Relaxed structures from a DFT study of SiHCl3 adsorbed on bare Mo(110)

They can include metastable forms and reference structures, such as a clean host or a free molecule. Learned potentials proposed many of the starting structures, and made any amorphous part.

A slab (Cl3HMo64Si), relaxed in r2SCAN+rVV10 with the first 32 atoms held:
69
Lattice="10.8912 0 0 -3.6304 10.2683 0 0 0 28" pbc="T T F"
Mo 0.908 1.284 5
Mo 3.63 1.284 5
Mo 6.353 1.284 5
Mo 9.076 1.284 5
Mo 0 3.851 5
Mo 2.723 3.851 5
Mo 5.446 3.851 5
Mo 8.168 3.851 5
Mo -0.908 6.418 5
Mo 1.815 6.418 5
Mo 4.538 6.418 5
Mo 7.261 6.418 5
Mo -1.815 8.985 5
Mo 0.908 8.985 5
Mo 3.63 8.985 5
Mo 6.353 8.985 5
Mo 0 0 7.223
Mo 2.723 0 7.223
Mo 5.446 0 7.223
Mo 8.168 0 7.223
Mo -0.908 2.567 7.223
Mo 1.815 2.567 7.223
Mo 4.538 2.567 7.223
Mo 7.261 2.567 7.223
Mo -1.815 5.134 7.223
Mo 0.908 5.134 7.223
Mo 3.63 5.134 7.223
Mo 6.353 5.134 7.223
Mo -2.723 7.701 7.223
Mo 0 7.701 7.223
Mo 2.723 7.701 7.223
Mo 5.446 7.701 7.223
Mo 0.924 1.302 9.418
Mo 3.632 1.287 9.443
Mo 5.444 3.854 9.449
Mo 4.52 6.41 9.446
Mo -1.827 8.99 9.448
Mo 0.907 8.969 9.435
Mo 6.381 1.288 9.456
Mo 9.103 1.279 9.45
Mo 8.165 3.844 9.456
Mo 0 3.862 9.46
Mo 2.724 3.856 9.457
Mo -0.918 6.417 9.455
Mo 1.811 6.419 9.453
Mo 7.265 6.413 9.455
Mo 3.627 8.982 9.485
Mo 6.347 8.99 9.461
Mo 0.051 0.025 11.602
Mo 2.685 0.013 11.595
Mo 7.271 2.538 11.605
Mo 1.779 2.578 11.571
Mo 4.522 2.593 11.61
Mo 9.973 2.576 11.577
Mo 0.9 5.128 11.582
Mo 3.628 5.116 11.575
Mo 6.347 5.126 11.584
Mo 9.049 5.128 11.601
Mo 5.492 7.636 11.581
Mo -2.664 7.665 11.594
Mo 0.002 7.697 11.57
Mo 1.732 10.262 11.624
Mo 8.181 0.04 11.704
Mo 2.695 7.702 11.686
H 4.126 0.914 12.719
Cl 6.112 9.24 13.495
Si 2.962 9.894 13.646
Cl 3.128 7.734 14.233
Cl 6.556 0.47 15.526

A slab (Cl3HMo64Si), relaxed in r2SCAN+rVV10 with the first 32 atoms held:
69
Lattice="10.8912 0 0 -3.6304 10.2683 0 0 0 28" pbc="T T F"
Mo 0.908 1.284 5
Mo 3.63 1.284 5
Mo 6.353 1.284 5
Mo 9.076 1.284 5
Mo 0 3.851 5
Mo 2.723 3.851 5
Mo 5.446 3.851 5
Mo 8.168 3.851 5
Mo -0.908 6.418 5
Mo 1.815 6.418 5
Mo 4.538 6.418 5
Mo 7.261 6.418 5
Mo -1.815 8.985 5
Mo 0.908 8.985 5
Mo 3.63 8.985 5
Mo 6.353 8.985 5
Mo 0 0 7.223
Mo 2.723 0 7.223
Mo 5.446 0 7.223
Mo 8.168 0 7.223
Mo -0.908 2.567 7.223
Mo 1.815 2.567 7.223
Mo 4.538 2.567 7.223
Mo 7.261 2.567 7.223
Mo -1.815 5.134 7.223
Mo 0.908 5.134 7.223
Mo 3.63 5.134 7.223
Mo 6.353 5.134 7.223
Mo -2.723 7.701 7.223
Mo 0 7.701 7.223
Mo 2.723 7.701 7.223
Mo 5.446 7.701 7.223
Mo 3.624 1.256 9.428
Mo 6.353 1.306 9.424
Mo -0.926 6.403 9.428
Mo 7.261 6.429 9.446
Mo 6.365 9.001 9.426
Mo 0.907 1.285 9.463
Mo 9.069 1.289 9.456
Mo 2.734 3.834 9.451
Mo 8.168 3.85 9.454
Mo 0.003 3.852 9.452
Mo 5.44 3.855 9.466
Mo 1.806 6.412 9.475
Mo 4.516 6.411 9.475
Mo -1.811 8.974 9.463
Mo 0.915 8.973 9.457
Mo 3.626 8.987 9.46
Mo 0.012 0.009 11.572
Mo 2.665 0.042 11.586
Mo 5.432 0.032 11.597
Mo 8.158 0.018 11.57
Mo 4.552 2.523 11.592
Mo 7.313 2.534 11.593
Mo -0.912 2.582 11.591
Mo 1.814 2.582 11.58
Mo 0.917 5.119 11.581
Mo 6.417 5.087 11.608
Mo 9.064 5.136 11.584
Mo -2.697 7.694 11.593
Mo -0.054 7.693 11.614
Mo 5.482 7.757 11.612
Mo 3.597 5.152 11.704
Mo 2.68 7.705 11.727
H 5.808 7.496 13.406
Si 4.202 6.944 13.498
Cl 1.207 8.774 13.531
Cl 5.024 3.933 13.555
Cl 4.198 6.754 15.539

A slab (Cl3HMo64Si), relaxed in r2SCAN+rVV10 with the first 32 atoms held:
69
Lattice="10.8912 0 0 -3.6304 10.2683 0 0 0 28" pbc="T T F"
Mo 0.908 1.284 5
Mo 3.63 1.284 5
Mo 6.353 1.284 5
Mo 9.076 1.284 5
Mo 0 3.851 5
Mo 2.723 3.851 5
Mo 5.446 3.851 5
Mo 8.168 3.851 5
Mo -0.908 6.418 5
Mo 1.815 6.418 5
Mo 4.538 6.418 5
Mo 7.261 6.418 5
Mo -1.815 8.985 5
Mo 0.908 8.985 5
Mo 3.63 8.985 5
Mo 6.353 8.985 5
Mo 0 0 7.223
Mo 2.723 0 7.223
Mo 5.446 0 7.223
Mo 8.168 0 7.223
Mo -0.908 2.567 7.223
Mo 1.815 2.567 7.223
Mo 4.538 2.567 7.223
Mo 7.261 2.567 7.223
Mo -1.815 5.134 7.223
Mo 0.908 5.134 7.223
Mo 3.63 5.134 7.223
Mo 6.353 5.134 7.223
Mo -2.723 7.701 7.223
Mo 0 7.701 7.223
Mo 2.723 7.701 7.223
Mo 5.446 7.701 7.223
Mo 3.647 1.265 9.447
Mo 9.095 1.306 9.428
Mo 5.443 3.83 9.416
Mo -0.001 3.852 9.421
Mo 1.794 6.393 9.429
Mo -1.798 8.996 9.407
Mo 3.631 8.983 9.433
Mo 0.912 1.287 9.46
Mo 6.363 1.279 9.469
Mo 2.723 3.839 9.452
Mo 8.161 3.864 9.459
Mo -0.918 6.421 9.468
Mo 4.541 6.418 9.476
Mo 7.244 6.436 9.461
Mo 0.917 8.964 9.473
Mo 6.351 8.993 9.485
Mo 4.557 2.547 11.591
Mo 1.845 2.582 11.564
Mo 7.183 2.638 11.582
Mo 9.954 2.599 11.582
Mo -1.774 5.052 11.569
Mo 0.945 5.103 11.58
Mo 3.696 5.072 11.568
Mo 6.341 5.149 11.639
Mo -0.117 7.744 11.622
Mo 8.154 7.723 11.625
Mo -3.52 10.225 11.606
Mo -0.867 10.257 11.576
Mo 5.495 0.007 11.672
Mo 8.219 0.085 11.664
Mo 2.691 7.619 11.659
Mo 5.327 7.74 11.716
Si 3.58 9.029 13.43
Cl 9.774 1.001 13.507
Cl 1.122 6.697 13.511
Cl 6.81 6.757 13.539
H 3.599 9 14.923

A slab (Cl3HMo64Si), relaxed in r2SCAN+rVV10 with the first 32 atoms held:
69
Lattice="10.8912 0 0 -3.6304 10.2683 0 0 0 28" pbc="T T F"
Mo 0.908 1.284 5
Mo 3.63 1.284 5
Mo 6.353 1.284 5
Mo 9.076 1.284 5
Mo 0 3.851 5
Mo 2.723 3.851 5
Mo 5.446 3.851 5
Mo 8.168 3.851 5
Mo -0.908 6.418 5
Mo 1.815 6.418 5
Mo 4.538 6.418 5
Mo 7.261 6.418 5
Mo -1.815 8.985 5
Mo 0.908 8.985 5
Mo 3.63 8.985 5
Mo 6.353 8.985 5
Mo 0 0 7.223
Mo 2.723 0 7.223
Mo 5.446 0 7.223
Mo 8.168 0 7.223
Mo -0.908 2.567 7.223
Mo 1.815 2.567 7.223
Mo 4.538 2.567 7.223
Mo 7.261 2.567 7.223
Mo -1.815 5.134 7.223
Mo 0.908 5.134 7.223
Mo 3.63 5.134 7.223
Mo 6.353 5.134 7.223
Mo -2.723 7.701 7.223
Mo 0 7.701 7.223
Mo 2.723 7.701 7.223
Mo 5.446 7.701 7.223
Mo 0.897 1.258 9.418
Mo 9.072 1.282 9.443
Mo 2.725 3.844 9.442
Mo 8.141 3.847 9.439
Mo 4.562 6.441 9.413
Mo 0.914 9.007 9.429
Mo 3.634 8.989 9.449
Mo 6.362 8.977 9.448
Mo 3.617 1.28 9.457
Mo 6.332 1.301 9.478
Mo -0.011 3.85 9.455
Mo 5.45 3.851 9.483
Mo -0.898 6.408 9.471
Mo 1.798 6.43 9.458
Mo 7.271 6.426 9.455
Mo -1.801 8.974 9.467
Mo 8.149 0.01 11.578
Mo 1.781 2.525 11.618
Mo 7.326 2.512 11.61
Mo 9.942 2.583 11.58
Mo -1.79 5.128 11.586
Mo 6.318 5.147 11.644
Mo 3.61 5.213 11.555
Mo 0.007 7.71 11.627
Mo 2.717 7.714 11.578
Mo 5.456 7.675 11.574
Mo 8.11 7.754 11.604
Mo -0.844 10.238 11.591
Mo -3.61 10.253 11.583
Mo 1.807 10.263 11.582
Mo 0.975 5.094 11.725
Mo 4.473 2.617 11.769
H 0.363 1.633 12.672
Si 2.705 3.899 13.411
Cl -0.478 6.109 13.539
Cl 6.197 3.436 13.568
Cl 2.714 3.934 15.469

A slab (Cl3HMo64Si), relaxed in rev-vdW-DF2 with the first 32 atoms held:
69
Lattice="10.9054 0 0 -3.6351 10.2817 0 0 0 28.0364" pbc="T T F"
Mo 0.909 1.286 5.007
Mo 3.635 1.286 5.007
Mo 6.361 1.286 5.007
Mo 9.088 1.286 5.007
Mo 0 3.856 5.007
Mo 2.727 3.856 5.007
Mo 5.453 3.856 5.007
Mo 8.179 3.856 5.007
Mo -0.909 6.426 5.007
Mo 1.817 6.426 5.007
Mo 4.544 6.426 5.007
Mo 7.27 6.426 5.007
Mo -1.817 8.997 5.007
Mo 0.909 8.997 5.007
Mo 3.635 8.997 5.007
Mo 6.361 8.997 5.007
Mo 0 0 7.232
Mo 2.727 0 7.232
Mo 5.453 0 7.232
Mo 8.179 0 7.232
Mo -0.909 2.57 7.232
Mo 1.817 2.57 7.232
Mo 4.544 2.57 7.232
Mo 7.27 2.57 7.232
Mo -1.817 5.141 7.232
Mo 0.909 5.141 7.232
Mo 3.635 5.141 7.232
Mo 6.361 5.141 7.232
Mo -2.727 7.711 7.232
Mo 0 7.711 7.232
Mo 2.727 7.711 7.232
Mo 5.453 7.711 7.232
Mo 0.908 1.286 9.471
Mo 3.633 1.285 9.461
Mo 6.363 1.287 9.456
Mo 9.085 1.282 9.469
Mo 0.002 3.859 9.469
Mo 2.729 3.857 9.466
Mo 5.447 3.86 9.465
Mo 8.183 3.853 9.457
Mo -0.91 6.424 9.456
Mo 1.827 6.423 9.475
Mo 4.535 6.432 9.477
Mo 7.264 6.43 9.465
Mo -1.818 8.998 9.461
Mo 0.913 8.994 9.458
Mo 3.641 8.989 9.475
Mo 6.361 8.993 9.466
Mo 0.01 0.009 11.603
Mo 2.725 0.001 11.605
Mo 5.446 0.02 11.582
Mo 8.183 0.024 11.587
Mo 1.812 2.557 11.602
Mo 4.545 2.55 11.585
Mo 7.271 2.57 11.603
Mo 9.993 2.573 11.609
Mo -1.817 5.14 11.603
Mo 0.887 5.129 11.587
Mo 6.387 5.122 11.567
Mo -2.707 7.716 11.585
Mo -0.021 7.711 11.582
Mo 2.707 7.725 11.639
Mo 3.629 5.125 11.656
Mo 5.465 7.722 11.656
Cl 3.748 4.907 14.393
Cl 5.71 7.68 14.394
Cl 2.366 7.965 14.424
Si 3.956 6.84 15.097
H 3.982 6.82 16.576

A slab (Cl3HMo64Si), relaxed in vdW-DF2 with the first 32 atoms held:
69
Lattice="11.1831 0 0 -3.7277 10.5435 0 0 0 28.7504" pbc="T T F"
Mo 0.932 1.318 5.134
Mo 3.727 1.318 5.134
Mo 6.523 1.318 5.134
Mo 9.319 1.318 5.134
Mo 0 3.954 5.134
Mo 2.796 3.954 5.134
Mo 5.592 3.954 5.134
Mo 8.387 3.954 5.134
Mo -0.932 6.59 5.134
Mo 1.864 6.59 5.134
Mo 4.66 6.59 5.134
Mo 7.456 6.59 5.134
Mo -1.864 9.226 5.134
Mo 0.932 9.226 5.134
Mo 3.727 9.226 5.134
Mo 6.523 9.226 5.134
Mo 0 0 7.417
Mo 2.796 0 7.417
Mo 5.592 0 7.417
Mo 8.387 0 7.417
Mo -0.932 2.636 7.417
Mo 1.864 2.636 7.417
Mo 4.66 2.636 7.417
Mo 7.456 2.636 7.417
Mo -1.864 5.272 7.417
Mo 0.932 5.272 7.417
Mo 3.727 5.272 7.417
Mo 6.523 5.272 7.417
Mo -2.796 7.907 7.417
Mo 0 7.907 7.417
Mo 2.796 7.907 7.417
Mo 5.592 7.907 7.417
Mo 0.932 1.318 9.712
Mo 3.727 1.319 9.709
Mo 6.524 1.318 9.708
Mo 9.319 1.317 9.712
Mo 0.001 3.955 9.712
Mo 2.798 3.956 9.713
Mo 5.592 3.954 9.709
Mo 8.389 3.953 9.708
Mo -0.932 6.59 9.708
Mo 1.865 6.591 9.712
Mo 4.659 6.59 9.715
Mo 7.455 6.589 9.709
Mo -1.865 9.226 9.709
Mo 0.93 9.227 9.707
Mo 3.727 9.224 9.712
Mo 6.522 9.223 9.713
Mo 0.003 0.003 11.899
Mo 2.795 0 11.899
Mo 5.59 0.006 11.892
Mo 8.388 0.007 11.893
Mo -0.932 2.636 11.9
Mo 1.862 2.632 11.899
Mo 4.66 2.63 11.893
Mo 7.456 2.635 11.899
Mo -1.863 5.271 11.899
Mo 0.925 5.268 11.893
Mo 3.726 5.265 11.906
Mo 6.531 5.266 11.887
Mo -2.791 7.909 11.893
Mo -0.006 7.908 11.892
Mo 2.789 7.912 11.896
Mo 5.597 7.911 11.906
Cl 3.845 5.095 15.593
Cl 5.786 7.864 15.6
Cl 2.421 8.159 15.631
Si 4.023 7.033 16.296
H 4.037 7.02 17.76

A slab (Cl3HMo64Si), relaxed in rev-vdW-DF2 with the first 32 atoms held:
69
Lattice="10.9054 0 0 -3.6351 10.2817 0 0 0 28.0364" pbc="T T F"
Mo 0.909 1.286 5.007
Mo 3.635 1.286 5.007
Mo 6.361 1.286 5.007
Mo 9.088 1.286 5.007
Mo 0 3.856 5.007
Mo 2.727 3.856 5.007
Mo 5.453 3.856 5.007
Mo 8.179 3.856 5.007
Mo -0.909 6.426 5.007
Mo 1.817 6.426 5.007
Mo 4.544 6.426 5.007
Mo 7.27 6.426 5.007
Mo -1.817 8.997 5.007
Mo 0.909 8.997 5.007
Mo 3.635 8.997 5.007
Mo 6.361 8.997 5.007
Mo 0 0 7.232
Mo 2.727 0 7.232
Mo 5.453 0 7.232
Mo 8.179 0 7.232
Mo -0.909 2.57 7.232
Mo 1.817 2.57 7.232
Mo 4.544 2.57 7.232
Mo 7.27 2.57 7.232
Mo -1.817 5.141 7.232
Mo 0.909 5.141 7.232
Mo 3.635 5.141 7.232
Mo 6.361 5.141 7.232
Mo -2.727 7.711 7.232
Mo 0 7.711 7.232
Mo 2.727 7.711 7.232
Mo 5.453 7.711 7.232
Mo 9.107 1.308 9.434
Mo 5.452 3.836 9.427
Mo 0 3.857 9.429
Mo 1.797 6.401 9.435
Mo -1.801 9.006 9.42
Mo 3.635 8.995 9.446
Mo 0.913 1.288 9.472
Mo 3.652 1.267 9.46
Mo 6.371 1.28 9.479
Mo 2.727 3.844 9.463
Mo 8.173 3.869 9.469
Mo -0.917 6.43 9.479
Mo 4.549 6.427 9.489
Mo 7.252 6.445 9.47
Mo 0.919 8.975 9.487
Mo 6.358 9.004 9.499
Mo 1.848 2.584 11.578
Mo 4.564 2.554 11.612
Mo 7.194 2.646 11.595
Mo 9.969 2.595 11.596
Mo -1.774 5.062 11.575
Mo 0.949 5.111 11.593
Mo 3.701 5.074 11.58
Mo 8.162 7.719 11.643
Mo -0.123 7.756 11.637
Mo -3.519 10.237 11.618
Mo -0.869 10.272 11.599
Mo 5.495 0.008 11.678
Mo 8.236 0.106 11.67
Mo 6.357 5.162 11.654
Mo 2.683 7.612 11.665
Mo 5.329 7.761 11.721
Si 3.571 9.051 13.434
Cl 9.798 0.985 13.531
Cl 1.108 6.718 13.535
Cl 6.771 6.796 13.564
H 3.602 9.018 14.937

A slab (Cl3HMo64Si), relaxed in vdW-DF2 with the first 32 atoms held:
69
Lattice="11.1831 0 0 -3.7277 10.5435 0 0 0 28.7504" pbc="T T F"
Mo 0.932 1.318 5.134
Mo 3.727 1.318 5.134
Mo 6.523 1.318 5.134
Mo 9.319 1.318 5.134
Mo 0 3.954 5.134
Mo 2.796 3.954 5.134
Mo 5.592 3.954 5.134
Mo 8.387 3.954 5.134
Mo -0.932 6.59 5.134
Mo 1.864 6.59 5.134
Mo 4.66 6.59 5.134
Mo 7.456 6.59 5.134
Mo -1.864 9.226 5.134
Mo 0.932 9.226 5.134
Mo 3.727 9.226 5.134
Mo 6.523 9.226 5.134
Mo 0 0 7.417
Mo 2.796 0 7.417
Mo 5.592 0 7.417
Mo 8.387 0 7.417
Mo -0.932 2.636 7.417
Mo 1.864 2.636 7.417
Mo 4.66 2.636 7.417
Mo 7.456 2.636 7.417
Mo -1.864 5.272 7.417
Mo 0.932 5.272 7.417
Mo 3.727 5.272 7.417
Mo 6.523 5.272 7.417
Mo -2.796 7.907 7.417
Mo 0 7.907 7.417
Mo 2.796 7.907 7.417
Mo 5.592 7.907 7.417
Mo 0.937 1.319 9.718
Mo 3.747 1.298 9.702
Mo 6.534 1.313 9.721
Mo 9.341 1.343 9.68
Mo 2.797 3.94 9.704
Mo 5.592 3.936 9.668
Mo 0.002 3.955 9.678
Mo 8.381 3.969 9.71
Mo -0.941 6.595 9.724
Mo 1.84 6.562 9.682
Mo 4.666 6.591 9.731
Mo 7.432 6.613 9.725
Mo -1.847 9.235 9.657
Mo 0.942 9.201 9.732
Mo 3.727 9.225 9.701
Mo 6.519 9.234 9.747
Mo 4.682 2.614 11.907
Mo 1.896 2.662 11.866
Mo 7.373 2.712 11.884
Mo 10.209 2.675 11.897
Mo -1.814 5.169 11.863
Mo 0.991 5.228 11.895
Mo 3.797 5.204 11.87
Mo -2.801 7.931 11.947
Mo -0.152 7.963 11.938
Mo -3.594 10.487 11.911
Mo -0.882 10.532 11.894
Mo 5.64 0.014 11.98
Mo 8.435 0.109 11.979
Mo 6.518 5.285 11.955
Mo 2.775 7.807 11.972
Mo 5.434 7.959 12.03
Si 3.635 9.306 13.766
Cl 10.121 1.019 13.925
Cl 1.062 6.877 13.929
Cl 6.943 6.981 13.951
H 3.665 9.26 15.258
